Relaxed surfaces of GeZr2TeIrRh (Pmm2)

Miller indices refer to the conventional cell with roughly a = 4.4 Å, b = 4.4 Å, c = 6.2 Å. A slab's termination, or an adsorbate's site, needn't be the most stable one. Unless it was free, the lattice is the bulk crystal's, which may come from another functional.

A (101) slab (4 Ge, 4 Ir, 4 Rh, 4 Te and 8 Zr atoms), relaxed in r2SCAN with the first 12 atoms held:
24
Lattice="4.3966 0 0 0 7.6134 0 0 0 27.5983" pbc="T T F"
Te 2.198 1.252 11.103
Ge 0 5.05 11.097
Rh 0 2.504 11.994
Ir 2.198 6.308 11.992
Zr 2.198 3.769 12.895
Zr 0 7.591 12.905
Ge 0 2.49 14.693
Te 2.198 6.306 14.7
Ir 2.198 3.748 15.589
Rh 0 7.558 15.591
Zr 2.198 1.21 16.491
Zr 0 5.031 16.502
Te 2.198 3.711 7.401
Ge 0 0.015 7.982
Rh 0 5.09 8.412
Ir 2.198 1.14 8.492
Zr 0 2.614 9.264
Zr 2.198 6.213 9.297
Te 2.198 3.744 18.345
Ge 0 7.55 18.278
Ir 2.198 1.162 19.221
Rh 0 5.024 19.157
Zr 0 2.373 20.049
Zr 2.198 6.348 19.979

A (100) slab (8 Ge, 8 Ir, 8 Rh, 8 Te and 16 Zr atoms), relaxed in r2SCAN:
48
Lattice="4.3966 0 0 0 12.406 0 0 0 32.6575" pbc="T T F"
Te 2.198 3.044 7.401
Rh 0 4.773 7.733
Zr 2.198 6.198 7.722
Zr 0 3.13 9.626
Zr 0 9.272 9.612
Ir 2.198 7.758 9.701
Ir 2.198 1.472 9.825
Ge 0 6.256 9.787
Ge 0 0.228 9.96
Te 2.198 3.095 11.912
Rh 0 4.638 11.927
Zr 2.198 6.177 11.943
Te 2.198 9.3 11.882
Rh 0 10.808 11.859
Zr 2.198 12.351 11.955
Ir 2.198 1.521 14.135
Zr 0 3.093 14.12
Ge 0 6.186 14.126
Ir 2.198 7.729 14.121
Zr 0 9.306 14.104
Ge 0 12.383 14.142
Te 2.198 3.095 16.334
Rh 0 4.629 16.334
Zr 2.198 6.181 16.322
Te 2.198 9.298 16.324
Rh 0 10.832 16.324
Zr 2.198 12.384 16.336
Ir 2.198 1.526 18.536
Ge 0 6.18 18.516
Ir 2.198 7.724 18.523
Zr 0 9.296 18.537
Ge 0 12.389 18.532
Zr 0 3.103 18.553
Zr 2.198 6.148 20.703
Te 2.198 9.298 20.746
Rh 0 10.841 20.731
Zr 2.198 12.38 20.715
Te 2.198 3.097 20.775
Rh 0 4.605 20.799
Ge 0 6.431 22.697
Ir 2.198 7.675 22.833
Ge 0 0.053 22.87
Ir 2.198 1.555 22.956
Zr 0 3.069 23.045
Zr 0 9.333 23.031
Rh 0 10.976 24.924
Zr 2.198 12.401 24.935
Te 2.198 9.247 25.257

A (001) slab (3 Ge, 3 Ir, 3 Rh, 3 Te and 6 Zr atoms), relaxed in r2SCAN with the first 9 atoms held:
18
Lattice="4.3966 0 0 0 4.4144 0 0 0 32.078" pbc="T T F"
Zr 0 0 12.172
Te 2.198 2.207 12.166
Rh 0 2.207 13.703
Ge 0 0 15.256
Zr 2.198 2.207 15.255
Ir 2.198 0 16.8
Zr 0 0 18.375
Te 2.198 2.207 18.369
Rh 0 2.207 19.906
Rh 0 2.207 7.753
Ge 0 0 9.049
Zr 2.198 2.207 9.041
Ir 2.198 0 10.611
Ge 0 0 21.409
Zr 2.198 2.207 21.491
Ir 2.198 0 22.932
Zr 0 0 24.373
Te 2.198 2.207 24.87

A (011) slab (4 Ge, 4 Ir, 4 Rh, 4 Te and 8 Zr atoms), relaxed in r2SCAN with the first 12 atoms held:
24
Lattice="4.4144 0 0 0 7.6031 0 0 0 27.5612" pbc="T T F"
Zr 0 0.002 11.097
Zr 2.207 3.818 11.087
Ir 0 2.558 11.98
Rh 2.207 6.356 11.983
Te 2.207 1.278 12.887
Ge 0 5.089 12.881
Zr 0 2.544 14.684
Zr 2.207 6.361 14.674
Rh 2.207 1.295 15.57
Ir 0 5.101 15.567
Ge 0 0.028 16.468
Te 2.207 3.821 16.474
Zr 2.207 1.339 7.618
Zr 0 4.983 7.556
Ir 0 0.025 8.389
Rh 2.207 3.806 8.402
Ge 0 2.553 9.294
Te 2.207 6.337 9.269
Zr 2.207 1.207 18.241
Zr 0 5.153 18.312
Ir 0 0.067 19.127
Rh 2.207 3.739 19.081
Ge 0 2.553 19.579
Te 2.207 6.314 20.152

A (010) slab (4 Ge, 4 Ir, 4 Rh, 4 Te and 8 Zr atoms), relaxed in r2SCAN with the first 12 atoms held:
24
Lattice="4.4144 0 0 0 6.203 0 0 0 30.3881" pbc="T T F"
Ge 0 0.005 11.897
Rh 2.207 1.558 11.897
Zr 0 3.089 11.897
Zr 2.207 0.006 14.095
Te 2.207 3.095 14.095
Ir 0 4.664 14.095
Ge 0 0.005 16.293
Rh 2.207 1.558 16.293
Zr 0 3.089 16.293
Zr 2.207 0.006 18.492
Te 2.207 3.095 18.492
Ir 0 4.664 18.492
Zr 0 3.046 7.432
Ge 0 0.231 7.734
Rh 2.207 1.589 7.679
Te 2.207 3.118 9.697
Ir 0 4.633 9.654
Zr 2.207 6.188 9.733
Ge 0 0.041 20.643
Rh 2.207 1.528 20.666
Zr 0 3.101 20.752
Zr 2.207 0.02 22.738
Ir 0 4.747 22.694
Te 2.207 3.027 23.134

A (201) slab (5 Ge, 5 Ir, 5 Rh, 5 Te and 10 Zr atoms), relaxed in r2SCAN with the first 10 atoms held:
30
Lattice="4.3966 0 0 0 13.168 0 0 0 25.3994" pbc="T T F"
Ir 2.198 5.814 11.133
Te 2.198 0.708 11.659
Zr 0 7.298 11.661
Rh 0 2.156 12.174
Zr 2.198 3.619 12.695
Ge 0 10.203 12.695
Ir 2.198 11.658 13.213
Te 2.198 6.552 13.738
Zr 0 13.142 13.74
Rh 0 8 14.254
Te 2.198 2.124 7.393
Rh 0 3.671 8.244
Zr 2.198 5.036 8.685
Ge 0 11.813 8.976
Ir 2.198 13.04 9.185
Te 2.198 7.961 9.361
Zr 0 1.499 9.509
Rh 0 9.465 10.141
Zr 2.198 10.812 10.646
Ge 0 4.393 10.674
Zr 2.198 9.468 14.684
Ge 0 2.916 14.763
Ir 2.198 4.356 15.338
Te 2.198 12.493 15.825
Zr 0 5.755 15.863
Rh 0 0.729 16.309
Zr 2.198 2.246 16.749
Ge 0 9.062 16.695
Ir 2.198 10.282 17.168
Zr 0 11.62 17.87

A (112) slab (5 Ge, 5 Ir, 5 Rh, 5 Te and 10 Zr atoms), relaxed in r2SCAN with the first 6 atoms held:
30
Lattice="6.2303 0 0 0.0251 8.7917 0 0 0 23.8087" pbc="T T F"
Ge 3.103 2.165 11.9
Zr 6.218 2.165 11.9
Ir 1.551 4.358 11.896
Te 3.115 6.569 11.908
Zr 6.23 6.573 11.913
Rh 1.564 8.757 11.899
Te 3.187 2.153 7.319
Zr 0.019 6.49 7.545
Zr 0.006 2.233 7.567
Rh 1.501 4.365 7.675
Ge 2.905 6.575 7.706
Ir 1.519 8.749 7.706
Zr 3.101 0.043 9.704
Rh 4.715 2.189 9.701
Zr 3.127 4.319 9.683
Ge 6.222 4.365 9.728
Ir 4.71 6.546 9.67
Te 6.199 8.768 9.736
Zr 3.112 0.01 14.097
Ir 4.695 2.138 14.091
Zr 3.083 4.315 14.142
Te 6.179 4.37 14.103
Rh 4.698 6.577 14.116
Ge 6.221 8.751 14.058
Rh 1.504 4.343 16.127
Ge 2.891 6.575 16.118
Ir 1.469 8.728 16.111
Zr 6.216 6.636 16.247
Zr 6.218 2.079 16.256
Te 3.163 2.136 16.493

A (021) slab (5 Ge, 5 Ir, 5 Rh, 5 Te and 10 Zr atoms), relaxed in r2SCAN with the first 10 atoms held:
30
Lattice="4.4144 0 0 0 13.162 0 0 0 25.3581" pbc="T T F"
Ir 0 6.599 11.118
Te 2.207 5.121 11.642
Zr 0 11.696 11.644
Rh 2.207 10.253 12.155
Zr 2.207 2.208 12.674
Ge 0 8.789 12.674
Ir 0 0.753 13.19
Zr 0 5.849 13.716
Te 2.207 12.436 13.714
Rh 2.207 4.406 14.227
Zr 0 10.227 7.542
Rh 2.207 8.913 8.222
Zr 2.207 0.832 8.64
Ge 0 7.68 8.735
Ir 0 12.513 9.04
Zr 0 4.321 9.534
Te 2.207 11.068 9.578
Rh 2.207 2.968 10.076
Ge 0 1.519 10.609
Zr 2.207 8.071 10.689
Ge 0 2.976 14.681
Zr 2.207 9.412 14.706
Ir 0 8.059 15.206
Zr 0 0.03 15.864
Te 2.207 6.543 15.996
Rh 2.207 11.622 16.188
Ge 0 10.335 16.37
Zr 2.207 3.615 16.669
Ir 0 2.239 17.089
Te 2.207 0.711 17.988
